Relaxed structures: Pnma IrGe(001) on Fm-3m MgO(100)

3 cells of IrGe(001) on 7 of MgO(100), with [1-10] along [01-3]; the film is strained by +4.7% and −1.1% in the plane and −1.6% along its normal. The learned potential PET-MAD placed the film on the substrate, for up to three pairs of terminations. DFT then relaxed up to 6 Å on each side of the interface, with the rest of the substrate held and the rest of the film rigid, and the same atoms of each slab alone.

The interface (24 Ge, 24 Ir, 63 Mg and 63 O atoms), relaxed in r2SCAN+rVV10:
174
Lattice="2.9591 5.9181 0 -8.8772 2.9591 0 0 0 43.2" pbc="T T F"
O -1.482 1.479 6.678
Mg -5.921 2.959 6.694
Mg -2.962 2.959 6.694
Mg -0.003 2.959 6.694
O -7.4 4.438 6.678
O -4.441 4.438 6.678
O -1.482 4.438 6.678
O 1.477 4.438 6.678
Mg -5.921 5.918 6.694
Mg -2.962 5.918 6.694
Mg -0.003 5.918 6.694
Mg 2.956 5.918 6.694
O -4.441 7.397 6.678
O -1.482 7.397 6.678
Mg -1.482 1.479 8.782
O -5.921 2.958 8.801
O -2.962 2.958 8.801
O -0.003 2.958 8.801
Mg -7.4 4.439 8.782
Mg -4.441 4.439 8.782
Mg -1.482 4.439 8.782
Mg 1.477 4.439 8.782
O -5.921 5.918 8.801
O -2.962 5.918 8.801
O -0.003 5.918 8.801
O 2.956 5.918 8.801
Mg -4.441 7.397 8.782
Mg -1.482 7.397 8.782
O -1.481 1.479 10.894
Mg -5.92 2.959 10.877
Mg -2.961 2.959 10.877
Mg -0.002 2.959 10.877
O -7.399 4.438 10.894
O -4.44 4.438 10.894
O -1.481 4.438 10.894
O 1.478 4.438 10.894
Mg -5.92 5.918 10.877
Mg -2.961 5.918 10.877
Mg -0.002 5.918 10.877
Mg 2.957 5.918 10.877
O -4.44 7.397 10.894
O -1.481 7.397 10.894
O 0 0 12.977
Mg -4.439 1.48 12.977
Mg -1.479 1.48 12.977
O -5.918 2.959 12.977
O -2.959 2.959 12.977
O 0 2.959 12.977
Mg -7.398 4.439 12.977
Mg -4.439 4.439 12.977
Mg -1.479 4.439 12.977
Mg 1.48 4.439 12.977
O -5.918 5.918 12.977
O -2.959 5.918 12.977
O 0 5.918 12.977
Mg -4.439 7.398 12.977
Mg 0 0 15.069
O -4.439 1.48 15.069
O -1.479 1.48 15.069
Mg -5.918 2.959 15.069
Mg -2.959 2.959 15.069
Mg 0 2.959 15.069
O -7.398 4.439 15.069
O -4.439 4.439 15.069
O -1.479 4.439 15.069
O 1.48 4.439 15.069
Mg -5.918 5.918 15.069
Mg -2.959 5.918 15.069
Mg 0 5.918 15.069
O -4.439 7.398 15.069
O 0 0 17.162
Mg -4.439 1.48 17.162
Mg -1.479 1.48 17.162
O -5.918 2.959 17.162
O -2.959 2.959 17.162
O 0 2.959 17.162
Mg -7.398 4.439 17.162
Mg -4.439 4.439 17.162
Mg -1.479 4.439 17.162
Mg 1.48 4.439 17.162
O -5.918 5.918 17.162
O -2.959 5.918 17.162
O 0 5.918 17.162
Mg -4.439 7.398 17.162
Mg 0.002 0.003 19.266
O -4.436 1.479 19.254
O -1.476 1.481 19.263
Mg -5.92 2.962 19.262
Mg -2.956 2.959 19.261
Mg 0.002 2.958 19.265
O -7.396 4.439 19.265
O -4.438 4.441 19.264
O -1.477 4.438 19.262
O 1.479 4.443 19.26
Mg -5.917 5.92 19.263
Mg -2.959 5.918 19.263
Mg 0.002 5.921 19.258
O -4.44 7.4 19.26
Mg -4.446 1.484 21.333
Mg 1.473 4.439 21.344
Mg -1.465 1.491 21.371
O -2.966 2.938 21.363
O -5.907 2.953 21.363
O 0.018 2.969 21.374
Mg -4.434 4.434 21.361
Mg -1.475 4.432 21.361
Mg -7.396 4.45 21.375
O -5.931 5.936 21.366
O -2.945 5.928 21.36
O 0.006 5.93 21.37
O 2.945 5.916 21.382
Mg -4.432 7.4 21.362
O -4.433 4.415 23.415
O -1.466 4.448 23.384
Mg -0.037 5.917 23.432
O -4.439 7.395 23.401
O -1.486 1.472 23.459
Mg -8.815 2.996 23.511
Mg -5.953 2.957 23.507
Mg -2.899 3.026 23.483
O -7.372 4.463 23.451
Mg -5.86 5.924 23.462
Mg -3.002 5.866 23.526
Mg -0.045 2.92 23.628
O 1.452 4.477 23.627
O -1.484 7.397 23.588
Ge -4.243 1.49 25.609
Ge 1.265 4.709 25.646
Ge -6.332 4.566 25.955
Ir -1.786 1.179 26.117
Ir -3.674 3.834 26.32
Ir -5.447 6.812 26.377
Ir -0.992 5.268 26.63
Ir -6.117 2.397 26.757
Ir 0.602 2.703 26.797
Ge -8.609 3.184 27.417
Ge -3.407 5.925 27.512
Ge -1.729 3.141 27.622
Ge 0.382 6.377 28.421
Ge -4.59 3.357 28.574
Ge -6.509 6.379 28.578
Ir -7.072 4.001 29.248
Ir -0.134 4.014 29.333
Ir -2.097 6.935 29.273
Ir -2.592 2.497 29.838
Ir -4.556 5.458 29.806
Ir 2.296 5.543 29.753
Ge -0.044 1.949 30.609
Ge -2.017 4.908 30.609
Ge -3.99 7.867 30.609
Ge -4.13 1.596 31.578
Ge -6.103 4.556 31.578
Ge 0.801 4.555 31.578
Ir -1.557 1.038 32.367
Ir -3.53 3.997 32.367
Ir -5.503 6.956 32.367
Ir -6 2.518 32.931
Ir 0.905 2.518 32.931
Ir -1.068 5.477 32.931
Ge -8.52 3.097 33.68
Ge -1.615 3.097 33.68
Ge -3.588 6.056 33.68
Ge -4.488 3.403 34.667
Ge -6.461 6.362 34.667
Ge 0.444 6.362 34.667
Ir -6.982 4.013 35.443
Ir -0.077 4.013 35.443
Ir -2.05 6.972 35.443
Ir -2.543 2.531 35.895
Ir -4.515 5.49 35.895
Ir 2.389 5.49 35.895
Ge -0.09 1.913 36.55
Ge -2.063 4.872 36.55
Ge -4.036 7.831 36.55

The strained slab of Pnma IrGe(001) alone (24 Ge and 24 Ir atoms), relaxed in r2SCAN+rVV10:
48
Lattice="2.9591 5.9181 0 -8.8772 2.9591 0 0 0 25.6" pbc="T T F"
Ge -5.806 4.676 7.333
Ge -3.81 1.801 7.383
Ge 0.618 4.512 7.541
Ir -5.751 7.024 8.045
Ir -1.551 0.91 8.086
Ir -3.48 4.112 8.054
Ir 0.959 2.309 8.385
Ir -5.964 2.543 8.5
Ir -1.288 5.647 8.499
Ge -1.526 3.106 9.192
Ge -3.712 6.208 9.288
Ge -8.442 3.092 9.351
Ge -4.456 3.473 10.257
Ge -6.551 6.382 10.274
Ge 0.397 6.408 10.281
Ir -0.126 4.024 10.991
Ir -2.087 6.997 11.045
Ir -6.993 4.035 11.058
Ir -2.561 2.565 11.549
Ir -4.567 5.553 11.547
Ir 2.344 5.517 11.575
Ge -0.004 1.996 12.366
Ge -1.976 4.955 12.366
Ge -3.949 7.914 12.366
Ge -4.09 1.644 13.335
Ge -6.063 4.603 13.335
Ge 0.842 4.603 13.335
Ir -1.517 1.085 14.124
Ir -3.49 4.044 14.124
Ir -5.463 7.003 14.124
Ir -5.959 2.565 14.688
Ir 0.945 2.565 14.688
Ir -1.027 5.524 14.688
Ge -8.48 3.144 15.437
Ge -1.575 3.144 15.437
Ge -3.548 6.103 15.437
Ge -4.448 3.45 16.424
Ge -6.42 6.409 16.424
Ge 0.484 6.409 16.424
Ir -6.941 4.06 17.2
Ir -0.037 4.06 17.2
Ir -2.009 7.019 17.2
Ir -2.502 2.578 17.652
Ir -4.475 5.537 17.652
Ir 2.429 5.537 17.652
Ge -0.05 1.96 18.307
Ge -2.023 4.919 18.307
Ge -3.995 7.878 18.307
